Relaxed structures: In(101) on LiNbO3(11−20) (lithium niobate structure)

The metal film is strained to fit the substrate, and the learned potential PET-MAD placed it. DFT then relaxed the substrate's upper half and the film's two nearest planes, with the rest of the film rigid.

The substrate's slab alone (16 Li, 16 Nb and 48 O atoms), relaxed in r2SCAN+rVV10:
80
Lattice="0.5151 5.4546 0 -14.99 0 0 0 0 31.5445" pbc="T T F"
O -12.128 1.416 5.5
O -4.633 1.416 5.5
O -8.616 5.095 5.59
O -1.121 5.095 5.59
O -14.311 3.083 5.725
O -6.816 3.083 5.725
Li -10.997 0.106 6.216
Li -3.502 0.106 6.216
Li -14.852 0.466 6.167
Li -7.357 0.466 6.167
Nb -12.512 2.871 6.416
Nb -5.017 2.871 6.416
O -10.569 3.46 6.51
Nb -8.583 3.549 6.498
O -3.074 3.46 6.51
Nb -1.088 3.549 6.498
O -12.805 4.953 7.259
O -5.31 4.953 7.259
O -8.376 1.581 7.388
O -0.881 1.581 7.388
O -12.914 2.232 8.112
O -5.418 2.232 8.112
O -8.082 4.25 8.132
O -0.587 4.25 8.132
O -10.86 0.577 8.302
O -3.365 0.577 8.302
Nb -12.874 0.254 8.887
Nb -5.379 0.254 8.887
Nb -9.072 0.672 8.903
Nb -1.577 0.672 8.903
Li -14.641 2.773 9.07
Li -7.146 2.773 9.07
Li -11.092 2.664 9.195
Li -3.597 2.664 9.195
O -14.582 0.601 9.646
O -7.087 0.601 9.646
O -9.227 2.273 9.889
O -1.732 2.273 9.889
O -11.813 4.294 9.973
O -4.318 4.294 9.973
O -12.097 1.55 10.566
O -4.603 1.555 10.602
O -8.999 5.001 10.596
O -1.485 5.016 10.642
O -6.803 3.312 10.941
O -14.311 3.362 10.924
Li -10.849 5.393 11.33
Li -14.805 0.069 11.444
Li -3.81 0.001 11.5
Li -7.446 0.052 11.455
Nb -8.826 3.407 11.616
Nb -1.304 3.409 11.61
Nb -12.591 2.991 11.651
Nb -5.103 2.988 11.673
O -10.603 3.311 12.228
O -3.099 3.337 12.218
O -8.36 1.544 12.386
O -0.811 1.534 12.362
O -12.636 4.974 12.415
O -5.245 4.96 12.421
O -8.172 4.364 13.099
O -0.627 4.217 13.221
O -13.015 2.238 13.265
O -5.535 2.288 13.379
O -3.359 0.597 13.527
Nb -1.462 0.749 13.901
Nb -8.876 0.876 14.036
Nb -12.803 0.165 14.128
Nb -5.343 0.251 14.057
O -10.836 0.77 14.098
Li -3.155 3.147 14.299
Li -14.661 2.853 14.36
Li -10.772 2.873 14.392
Li -7.155 3.41 14.427
O -14.565 0.556 14.725
O -7.161 0.249 14.788
O -8.834 2.427 14.936
O -1.629 2.19 14.959
O -11.936 4.168 15.067
O -4.235 4.426 15.12

The strained film alone (36 In atoms), relaxed in r2SCAN+rVV10:
36
Lattice="0.5151 5.4546 0 -14.99 0 0 0 0 31.5445" pbc="T T F"
In -2.441 1.813 17.519
In -9.002 3.036 17.53
In -12.282 3.652 17.533
In -3.817 4.838 17.537
In -10.894 0.608 17.642
In -14.185 1.227 17.607
In -5.699 2.406 17.572
In -0.563 4.25 17.609
In -7.088 5.444 17.607
In -12.87 0.259 20.299
In -1.167 0.874 20.299
In -4.415 1.454 20.271
In -7.699 2.069 20.284
In -10.966 2.689 20.281
In -14.23 3.29 20.282
In -2.535 3.883 20.286
In -5.784 4.485 20.285
In -9.058 5.083 20.301
In -3.107 0.348 23.003
In -6.381 0.954 23.003
In -9.655 1.56 23.003
In -12.929 2.166 23.003
In -1.213 2.772 23.003
In -4.486 3.378 23.003
In -7.76 3.984 23.003
In -11.034 4.59 23.003
In -14.308 5.196 23.003
In -8.254 0.465 25.702
In -11.528 1.071 25.702
In -14.802 1.678 25.702
In -3.086 2.284 25.702
In -6.36 2.89 25.702
In -9.634 3.496 25.702
In -12.908 4.102 25.702
In -1.192 4.708 25.702
In -4.465 5.314 25.702

The substrate's slab alone (16 Li, 16 Nb and 48 O atoms), relaxed in r2SCAN+rVV10:
80
Lattice="0.5151 5.4546 0 -14.99 0 0 0 0 31.5445" pbc="T T F"
O -12.128 1.416 5.5
O -4.633 1.416 5.5
O -8.616 5.095 5.59
O -1.121 5.095 5.59
O -14.311 3.083 5.725
O -6.816 3.083 5.725
Li -10.997 0.106 6.216
Li -3.502 0.106 6.216
Li -14.852 0.466 6.167
Li -7.357 0.466 6.167
Nb -12.512 2.871 6.416
Nb -5.017 2.871 6.416
O -10.569 3.46 6.51
Nb -8.583 3.549 6.498
O -3.074 3.46 6.51
Nb -1.088 3.549 6.498
O -12.805 4.953 7.259
O -5.31 4.953 7.259
O -8.376 1.581 7.388
O -0.881 1.581 7.388
O -12.914 2.232 8.112
O -5.418 2.232 8.112
O -8.082 4.25 8.132
O -0.587 4.25 8.132
O -10.86 0.577 8.302
O -3.365 0.577 8.302
Nb -12.874 0.254 8.887
Nb -5.379 0.254 8.887
Nb -9.072 0.672 8.903
Nb -1.577 0.672 8.903
Li -14.641 2.773 9.07
Li -7.146 2.773 9.07
Li -11.092 2.664 9.195
Li -3.597 2.664 9.195
O -14.582 0.601 9.646
O -7.087 0.601 9.646
O -9.227 2.273 9.889
O -1.732 2.273 9.889
O -11.813 4.294 9.973
O -4.318 4.294 9.973
O -12.094 1.546 10.588
O -4.599 1.546 10.588
O -9.008 5.003 10.607
O -1.513 5.003 10.607
O -14.298 3.346 10.934
O -6.803 3.346 10.934
Li -10.846 5.38 11.334
Li -3.351 5.38 11.334
Li -14.862 0.057 11.469
Li -7.367 0.057 11.469
Nb -8.805 3.413 11.612
Nb -1.31 3.413 11.612
Nb -12.59 2.976 11.676
Nb -5.095 2.976 11.676
O -10.594 3.301 12.232
O -3.099 3.301 12.232
O -8.335 1.534 12.389
O -0.84 1.534 12.389
O -12.627 4.967 12.44
O -5.132 4.967 12.44
O -8.136 4.336 13.12
O -0.641 4.336 13.12
O -13.06 2.238 13.31
O -5.565 2.238 13.31
O -10.808 0.769 14.044
Nb -8.829 0.846 14.03
O -3.313 0.769 14.044
Nb -1.334 0.846 14.03
Nb -12.757 0.163 14.135
Nb -5.262 0.163 14.135
Li -10.701 2.86 14.345
Li -3.206 2.86 14.345
Li -14.589 3.284 14.378
Li -7.095 3.284 14.378
O -14.578 0.298 14.804
O -7.083 0.298 14.804
O -8.819 2.392 14.941
O -1.324 2.392 14.941
O -11.822 4.176 15.057
O -4.327 4.176 15.057

The strained film alone (36 In atoms), relaxed in r2SCAN+rVV10:
36
Lattice="0.5151 5.4546 0 -14.99 0 0 0 0 31.5445" pbc="T T F"
In -7.457 0.542 17.291
In -10.73 1.148 17.291
In -14.004 1.754 17.291
In -2.288 2.36 17.29
In -5.562 2.967 17.29
In -8.836 3.573 17.291
In -12.11 4.179 17.291
In -0.394 4.785 17.291
In -3.667 5.391 17.29
In -9.39 0.125 19.992
In -12.664 0.731 19.992
In -0.948 1.337 19.992
In -4.221 1.943 19.992
In -7.495 2.549 19.992
In -10.769 3.155 19.992
In -14.043 3.761 19.992
In -2.327 4.367 19.992
In -5.601 4.973 19.992
In -14.505 0.191 22.704
In -2.789 0.797 22.704
In -6.063 1.403 22.704
In -9.337 2.01 22.704
In -12.61 2.616 22.704
In -0.894 3.222 22.704
In -4.168 3.828 22.704
In -7.442 4.434 22.704
In -10.716 5.04 22.704
In -4.662 0.309 25.403
In -7.936 0.915 25.403
In -11.21 1.521 25.403
In -14.484 2.127 25.403
In -2.768 2.733 25.403
In -6.042 3.339 25.403
In -9.315 3.945 25.403
In -12.589 4.551 25.403
In -0.873 5.158 25.403
